Relaxed structures from a DFT study of atomic Cl adsorbed on Ni/Si-terminated NiSi(111) precovered with 13.0 Si per nm²

They can include metastable forms and reference structures, such as a clean host or a free molecule. Learned potentials proposed many of the starting structures, and made any amorphous part.

A slab (ClNi42Si63), relaxed in rev-vdW-DF2 with the first 51 atoms held:
106
Lattice="12.2077 0 0 -3.6401 9.4845 0 0 0 25" pbc="T T F"
Si 10.925 0.632 6
Si 5.643 3.794 6
Si 0.36 6.955 6
Ni 10.224 2.833 6.214
Ni 4.942 5.995 6.214
Ni -0.341 9.156 6.214
Si 5.426 0.475 6.349
Si 0.144 3.637 6.349
Si 7.069 6.798 6.349
Si 1.746 1.488 6.425
Si 8.671 4.65 6.425
Si 3.389 7.811 6.425
Ni 3.874 2.291 6.56
Ni -1.409 5.453 6.56
Ni 5.516 8.614 6.56
Si 8.455 1.331 6.774
Si 3.172 4.492 6.774
Si -2.11 7.654 6.774
Ni 6.365 2.25 7.511
Ni 1.083 5.412 7.511
Ni 8.008 8.573 7.511
Ni -0.119 1.743 7.78
Ni 6.806 4.905 7.78
Ni 1.523 8.066 7.78
Si 9.998 2.662 8.517
Si 4.716 5.824 8.517
Si -0.567 8.985 8.517
Ni 2.372 1.702 8.731
Ni 9.297 4.863 8.731
Ni 4.015 8.025 8.731
Si 6.102 0.357 8.942
Si 4.499 2.505 8.866
Si 0.82 3.518 8.942
Si -0.783 5.667 8.866
Si 7.745 6.68 8.942
Si 6.142 8.828 8.866
Ni 8.229 1.16 9.077
Ni 2.947 4.321 9.077
Ni -2.336 7.483 9.077
Si 0.603 0.2 9.291
Si 7.528 3.361 9.291
Si 2.246 6.522 9.291
Ni 10.721 1.119 10.028
Ni 5.438 4.28 10.028
Ni 0.156 7.441 10.028
Ni 4.236 0.612 10.296
Ni -1.046 3.773 10.296
Ni 5.879 6.934 10.296
Si 2.147 1.531 11.033
Si 9.072 4.692 11.033
Si 3.789 7.854 11.033
Ni 6.693 0.58 11.283
Ni 1.404 3.735 11.286
Si 3.551 4.5 11.348
Ni 8.331 6.898 11.266
Si 8.838 1.349 11.35
Si -1.725 7.66 11.357
Si 5.188 2.389 11.482
Si -0.097 5.55 11.486
Si 6.813 8.709 11.471
Ni -3.268 9.481 11.628
Ni 7.306 3.177 11.658
Ni 2.022 6.333 11.661
Si -0.304 2.222 11.786
Si 6.621 5.387 11.765
Si 1.339 8.547 11.763
Ni 9.791 3.112 12.521
Ni 4.502 6.267 12.512
Ni -0.774 9.432 12.533
Ni 3.307 2.595 12.78
Ni -1.98 5.765 12.782
Ni 4.942 8.925 12.775
Si 6.57 0.22 13.669
Si 1.295 3.377 13.686
Si 8.203 6.548 13.657
Si 1.04 0.208 13.9
Si 9.484 1.179 13.878
Si 4.216 4.331 13.863
Si -1.052 7.484 13.889
Ni 7.394 8.799 13.923
Ni -0.549 1.896 14.042
Ni 5.807 2.487 13.953
Ni 6.375 5.059 14.001
Ni 0.527 5.638 13.969
Ni 1.103 8.208 14
Si 8.081 3.424 14.054
Si 2.802 6.562 14.061
Si 3.923 1.007 14.324
Si -1.372 4.178 14.309
Si 5.529 7.319 14.302
Si 6.428 1.444 15.931
Si 7.532 5.441 15.946
Si 8.063 7.787 15.914
Si 2.277 8.582 15.932
Si 0.636 2.266 15.967
Si 1.138 4.614 15.966
Si 10.924 0.68 16.065
Si 8.775 1.792 16.093
Si 5.65 3.842 16.059
Si 3.489 4.945 16.075
Si 0.362 7.002 16.073
Si -1.798 8.133 16.071
Si 9.425 4.058 16.236
Si 2.524 0.891 16.258
Si 4.165 7.2 16.265
Cl 3.452 1.352 18.111

A slab (ClNi42Si63), relaxed in rev-vdW-DF2 with the first 51 atoms held:
106
Lattice="12.2077 0 0 -3.6401 9.4845 0 0 0 25" pbc="T T F"
Si 10.925 0.632 6
Si 5.643 3.794 6
Si 0.36 6.955 6
Ni 10.224 2.833 6.214
Ni 4.942 5.995 6.214
Ni -0.341 9.156 6.214
Si 5.426 0.475 6.349
Si 0.144 3.637 6.349
Si 7.069 6.798 6.349
Si 1.746 1.488 6.425
Si 8.671 4.65 6.425
Si 3.389 7.811 6.425
Ni 3.874 2.291 6.56
Ni -1.409 5.453 6.56
Ni 5.516 8.614 6.56
Si 8.455 1.331 6.774
Si 3.172 4.492 6.774
Si -2.11 7.654 6.774
Ni 6.365 2.25 7.511
Ni 1.083 5.412 7.511
Ni 8.008 8.573 7.511
Ni -0.119 1.743 7.78
Ni 6.806 4.905 7.78
Ni 1.523 8.066 7.78
Si 9.998 2.662 8.517
Si 4.716 5.824 8.517
Si -0.567 8.985 8.517
Ni 2.372 1.702 8.731
Ni 9.297 4.863 8.731
Ni 4.015 8.025 8.731
Si 6.102 0.357 8.942
Si 4.499 2.505 8.866
Si 0.82 3.518 8.942
Si -0.783 5.667 8.866
Si 7.745 6.68 8.942
Si 6.142 8.828 8.866
Ni 8.229 1.16 9.077
Ni 2.947 4.321 9.077
Ni -2.336 7.483 9.077
Si 0.603 0.2 9.291
Si 7.528 3.361 9.291
Si 2.246 6.522 9.291
Ni 10.721 1.119 10.028
Ni 5.438 4.28 10.028
Ni 0.156 7.441 10.028
Ni 4.236 0.612 10.296
Ni -1.046 3.773 10.296
Ni 5.879 6.934 10.296
Si 2.147 1.531 11.033
Si 9.072 4.692 11.033
Si 3.789 7.854 11.033
Ni 6.69 0.579 11.284
Ni 1.411 3.74 11.286
Si 3.557 4.497 11.345
Ni 8.328 6.897 11.287
Si -1.735 7.656 11.349
Si 8.836 1.339 11.353
Si 5.189 2.39 11.487
Si -0.093 5.547 11.486
Si 6.825 8.709 11.486
Ni 0.378 0.01 11.658
Ni 7.308 3.17 11.659
Ni 2.022 6.348 11.676
Si -0.308 2.222 11.769
Si 6.618 5.377 11.762
Si 1.34 8.556 11.775
Ni 9.787 3.107 12.52
Ni 4.532 6.268 12.465
Ni -0.788 9.42 12.507
Ni 3.308 2.586 12.772
Ni -1.974 5.745 12.781
Ni 4.944 8.916 12.787
Si 6.56 0.205 13.688
Si 1.288 3.351 13.659
Si 8.212 6.53 13.675
Si 9.491 1.171 13.868
Ni 5.766 2.474 13.945
Si 4.139 4.357 13.895
Si -1.074 7.486 13.871
Ni -0.548 1.886 14.014
Si 8.068 3.403 14.05
Ni 6.343 5.043 13.992
Ni 0.501 5.624 13.961
Si 2.766 6.401 14.022
Ni 1.085 8.207 14.002
Ni 7.44 8.8 13.961
Si 1.148 0.245 14.056
Si 3.895 0.981 14.298
Si -1.378 4.149 14.321
Si 5.571 7.301 14.282
Si 1.318 4.58 15.865
Si 7.549 5.393 15.915
Si 8.043 7.746 15.943
Si 6.386 1.504 15.953
Si 0.588 2.284 15.983
Si 5.595 3.877 16
Si 0.375 6.966 16.046
Si 3.993 7.118 16.045
Si 2.211 8.637 15.955
Si 10.904 0.669 16.058
Si 8.745 1.802 16.066
Si -1.804 8.07 16.08
Si 2.469 0.853 16.223
Si 9.454 4.042 16.283
Si 3.541 4.9 16.724
Cl 3.38 4.567 18.805
